Relaxed crystal structures

SiC6P2H18Cl4 (P21/c), relaxed in r2SCAN+rVV10:
{"group": "P2_1/c", "cell": {"a": 6.467, "b": 8.184, "c": 12.971, "beta": 101.86}, "sites": [["Si", "2a", 0, 0, 0], ["C", "4e", -0.0018, 0.1368, 0.6351], ["C", "4e", 0.3328, 0.1475, 0.2284], ["C", "4e", 0.3572, 0.1766, 0.5379], ["P", "4e", 0.1791, 0.2125, 0.1029], ["H", "4e", 0.0756, 0.684, 0.8027], ["H", "4e", 0.1223, 0.611, 0.9349], ["H", "4e", 0.0863, 0.0259, 0.6626], ["H", "4e", 0.2303, 0.0784, 0.2695], ["H", "4e", 0.2727, 0.1416, 0.4595], ["H", "4e", 0.3944, 0.2545, 0.275], ["H", "4e", 0.4124, 0.0672, 0.5838], ["H", "4e", 0.4625, 0.0701, 0.216], ["H", "4e", 0.4903, 0.2459, 0.0303], ["Cl", "4e", 0.1845, 0.6928, 0.6039], ["Cl", "4e", 0.2344, 0.5036, 0.3962]]}

SiC6As2H18Cl4 (P21/c), relaxed in r2SCAN+rVV10:
{"group": "P2_1/c", "cell": {"a": 6.528, "b": 8.253, "c": 13.316, "beta": 101.51}, "sites": [["Si", "2a", 0, 0, 0], ["C", "4e", -0.0036, 0.1315, 0.6459], ["C", "4e", 0.3542, 0.1428, 0.2365], ["C", "4e", 0.3709, 0.1626, 0.5415], ["As", "4e", 0.1865, 0.2121, 0.1076], ["H", "4e", 0.0653, 0.6799, 0.7902], ["H", "4e", 0.1291, 0.6121, 0.9202], ["H", "4e", 0.0812, 0.0192, 0.6683], ["H", "4e", 0.2555, 0.0697, 0.2756], ["H", "4e", 0.2854, 0.1307, 0.4653], ["H", "4e", 0.4109, 0.2491, 0.2822], ["H", "4e", 0.4173, 0.0536, 0.5866], ["H", "4e", 0.4841, 0.0707, 0.2211], ["H", "4e", 0.5057, 0.2635, 0.0349], ["Cl", "4e", 0.1775, 0.6951, 0.5971], ["Cl", "4e", 0.2356, 0.4995, 0.4008]]}

GeC6P2H18Cl4 (P21/c), relaxed in r2SCAN+rVV10:
{"group": "P2_1/c", "cell": {"a": 6.531, "b": 8.199, "c": 12.975, "beta": 101.61}, "sites": [["Ge", "2a", 0, 0, 0], ["C", "4e", -0.0052, 0.1367, 0.6339], ["C", "4e", 0.3263, 0.146, 0.229], ["C", "4e", 0.3551, 0.1779, 0.5374], ["P", "4e", 0.1793, 0.216, 0.1047], ["H", "4e", 0.0757, 0.6828, 0.8026], ["H", "4e", 0.125, 0.6165, 0.9365], ["H", "4e", 0.0788, 0.0234, 0.6585], ["H", "4e", 0.2214, 0.0776, 0.2685], ["H", "4e", 0.2706, 0.1446, 0.4591], ["H", "4e", 0.3879, 0.2517, 0.2766], ["H", "4e", 0.4103, 0.0679, 0.5822], ["H", "4e", 0.4535, 0.0679, 0.216], ["H", "4e", 0.4858, 0.2431, 0.0302], ["Cl", "4e", 0.1906, 0.7043, 0.6097], ["Cl", "4e", 0.244, 0.505, 0.3895]]}

GeC6As2H18Cl4 (P21/c), relaxed in r2SCAN+rVV10:
{"group": "P2_1/c", "cell": {"a": 6.597, "b": 8.27, "c": 13.29, "beta": 101.41}, "sites": [["Ge", "2a", 0, 0, 0], ["C", "4e", -0.0076, 0.1315, 0.644], ["C", "4e", 0.3479, 0.1412, 0.2374], ["C", "4e", 0.3688, 0.1642, 0.5403], ["As", "4e", 0.1869, 0.2153, 0.1091], ["H", "4e", 0.0646, 0.678, 0.7902], ["H", "4e", 0.1329, 0.6192, 0.9224], ["H", "4e", 0.0725, 0.0168, 0.6627], ["H", "4e", 0.2471, 0.068, 0.2747], ["H", "4e", 0.283, 0.1343, 0.4639], ["H", "4e", 0.4034, 0.2464, 0.2843], ["H", "4e", 0.4149, 0.0543, 0.5844], ["H", "4e", 0.4762, 0.0693, 0.2217], ["H", "4e", 0.5014, 0.2605, 0.0343], ["Cl", "4e", 0.184, 0.7063, 0.603], ["Cl", "4e", 0.2445, 0.5014, 0.394]]}

SnC6P2H18Cl4 (P21/c), relaxed in r2SCAN+rVV10:
{"group": "P2_1/c", "cell": {"a": 6.602, "b": 8.437, "c": 13.087, "beta": 100.09}, "sites": [["Sn", "2a", 0, 0, 0], ["C", "4e", 0.0006, 0.1285, 0.6333], ["C", "4e", 0.3193, 0.1575, 0.2336], ["C", "4e", 0.3677, 0.1736, 0.5435], ["P", "4e", 0.187, 0.2264, 0.1097], ["H", "4e", 0.0814, 0.0218, 0.6652], ["H", "4e", 0.0892, 0.6765, 0.8114], ["H", "4e", 0.1003, 0.6024, 0.94], ["H", "4e", 0.2059, 0.1023, 0.2737], ["H", "4e", 0.2886, 0.1394, 0.4665], ["H", "4e", 0.3913, 0.2571, 0.2794], ["H", "4e", 0.4248, 0.0678, 0.5876], ["H", "4e", 0.4349, 0.0706, 0.2215], ["H", "4e", 0.4943, 0.253, 0.5354], ["Cl", "4e", 0.1913, 0.7089, 0.6144], ["Cl", "4e", 0.2599, 0.5083, 0.3843]]}

SnC6P2H18Cl4 (P21/c), relaxed in r2SCAN:
{"group": "P2_1/c", "cell": {"a": 6.816, "b": 8.601, "c": 13.383, "beta": 99.52}, "sites": [["Sn", "2a", 0, 0, 0], ["C", "4e", 0.0081, 0.1344, 0.6337], ["C", "4e", 0.3173, 0.155, 0.2271], ["C", "4e", 0.3593, 0.181, 0.5408], ["P", "4e", 0.1848, 0.2218, 0.1072], ["H", "4e", 0.0882, 0.0315, 0.6661], ["H", "4e", 0.0793, 0.6822, 0.8124], ["H", "4e", 0.0896, 0.6053, 0.9367], ["H", "4e", 0.2121, 0.0959, 0.2672], ["H", "4e", 0.2824, 0.1463, 0.4663], ["H", "4e", 0.3825, 0.2538, 0.2719], ["H", "4e", 0.4173, 0.0782, 0.5837], ["H", "4e", 0.4331, 0.0741, 0.2137], ["H", "4e", 0.48, 0.2599, 0.5315], ["Cl", "4e", 0.1843, 0.7054, 0.6101], ["Cl", "4e", 0.2519, 0.5085, 0.3855]]}
